Relaxed surfaces of MnMoO4 (Cmcm)

Miller indices refer to the conventional cell with roughly a = 5.8 Å, b = 8.8 Å, c = 6.6 Å. A slab's termination, or an adsorbate's site, needn't be the most stable one. Unless it was free, the lattice is the bulk crystal's, which may come from another functional.

A (011) slab (8 Mn, 8 Mo and 32 O atoms), relaxed in r2SCAN:
48
Lattice="5.8401 0 0 0 10.8737 0 0 0 24.7968" pbc="T T F"
O 0 1.163 7.041
O 0 6.722 7.443
O 1.438 9.312 7.46
O 4.402 9.312 7.46
Mo 0 8.438 7.981
Mn 2.92 10.209 8.502
Mn 0 5.181 8.635
Mo 0 1.483 8.695
O 0 3.256 8.898
O 1.517 0.76 9.416
O 4.323 0.76 9.416
O 0 8.448 9.745
O 2.92 3.365 9.951
O 1.432 5.852 9.996
O 4.408 5.852 9.996
O 2.92 8.779 10.024
Mo 2.92 5.001 10.556
Mn 2.92 1.496 10.887
Mn 0 7.073 11.205
Mo 2.92 8.938 11.76
O 2.92 10.651 12.093
O 2.92 4.948 12.299
O 1.481 2.27 12.366
O 4.359 2.27 12.366
O 1.439 8.146 12.431
O 4.401 8.146 12.431
O 0 5.468 12.497
O 0 10.639 12.704
Mo 0 1.478 13.037
Mn 2.92 3.344 13.591
Mn 0 8.92 13.91
Mo 0 5.415 14.241
O 0 1.637 14.773
O 1.488 4.564 14.8
O 4.352 4.564 14.8
O 0 7.051 14.846
O 2.92 1.968 15.051
O 1.403 9.656 15.381
O 4.437 9.656 15.381
O 2.92 7.16 15.897
Mo 2.92 8.932 16.101
Mn 2.92 5.235 16.162
Mn 0 0.207 16.295
Mo 2.92 1.978 16.815
O 1.482 1.104 17.337
O 4.358 1.104 17.337
O 2.92 3.694 17.353
O 2.92 9.25 17.755

A (112) slab (16 Mn, 16 Mo and 64 O atoms), relaxed in r2SCAN:
96
Lattice="10.47 0 0 3.9548 11.6921 0 0 0 26.4683" pbc="T T F"
O 2.091 4.674 7.027
O 7.326 4.674 7.027
O 3.622 0.591 8.596
O 8.857 0.591 8.596
Mo 2.517 4.271 8.615
Mo 7.752 4.271 8.615
O 4.172 3.65 8.653
O 9.407 3.65 8.653
O 6.567 9.506 8.763
O 11.802 9.506 8.763
Mn 5.08 1.893 9.201
Mn 10.314 1.893 9.201
O 1.537 2.924 9.219
O 6.772 2.924 9.219
Mn 7.243 7.756 9.375
Mn 12.478 7.756 9.375
Mo 6.64 11.121 9.533
Mo 11.875 11.121 9.533
O 2.366 5.809 9.684
O 7.602 5.809 9.685
O 1.031 0.055 9.895
O 6.266 0.055 9.895
O 3.825 8.461 9.963
O 9.06 8.461 9.963
O 7.49 10.906 11.048
O 12.725 10.906 11.048
O 4.617 1.974 11.289
O 9.852 1.974 11.289
O 6.265 7.652 11.257
O 11.5 7.652 11.257
O 5.488 4.749 11.426
O 10.723 4.749 11.426
Mo 4.568 8.199 11.531
Mo 9.803 8.199 11.531
Mn 0.039 0.004 11.841
Mn 5.274 0.004 11.841
Mn 1.997 5.781 11.827
Mn 7.232 5.781 11.827
Mo 4.626 3.49 12.272
Mo 9.861 3.49 12.272
O 3.679 6.927 12.323
O 8.914 6.927 12.323
O 4.542 9.705 12.512
O 9.777 9.705 12.512
O 2.941 4.037 12.624
O 8.176 4.037 12.624
O 1.738 0.83 12.702
O 6.973 0.83 12.702
O 5.475 3.189 13.766
O 10.71 3.189 13.766
O 8.227 11.674 13.845
O 13.461 11.674 13.845
O 6.625 6.006 13.956
O 11.86 6.006 13.956
O 7.488 8.784 14.146
O 12.723 8.784 14.145
Mo 2.587 0.529 14.196
Mo 7.822 0.529 14.196
Mn 1.939 4.015 14.627
Mn 7.174 4.015 14.627
Mn 3.935 9.93 14.641
Mn 9.17 9.93 14.641
Mo 6.599 7.512 14.937
Mo 11.834 7.512 14.937
O 5.68 10.962 15.042
O 10.915 10.962 15.042
O 2.596 2.045 15.18
O 7.831 2.045 15.18
O 4.902 8.059 15.211
O 10.137 8.059 15.211
O 3.677 4.805 15.421
O 8.912 4.805 15.421
O 7.343 7.25 16.506
O 12.578 7.25 16.505
O 6.182 3.964 16.574
O 11.417 3.963 16.574
O 3.566 9.902 16.784
O 8.801 9.902 16.784
Mo 4.527 4.59 16.936
Mo 9.762 4.59 16.936
Mn 3.924 7.955 17.093
Mn 9.159 7.955 17.093
O 0.441 1.095 17.249
O 5.676 1.095 17.249
Mn 2.133 2.126 17.267
Mn 7.368 2.126 17.267
O 4.6 6.205 17.705
O 9.835 6.205 17.705
O 3.04 0.368 17.815
O 8.275 0.369 17.815
O 3.591 3.428 17.873
O 8.826 3.428 17.873
Mo 8.65 11.44 17.853
Mo 13.885 11.44 17.853
O 3.841 11.037 19.441
O 9.076 11.037 19.442
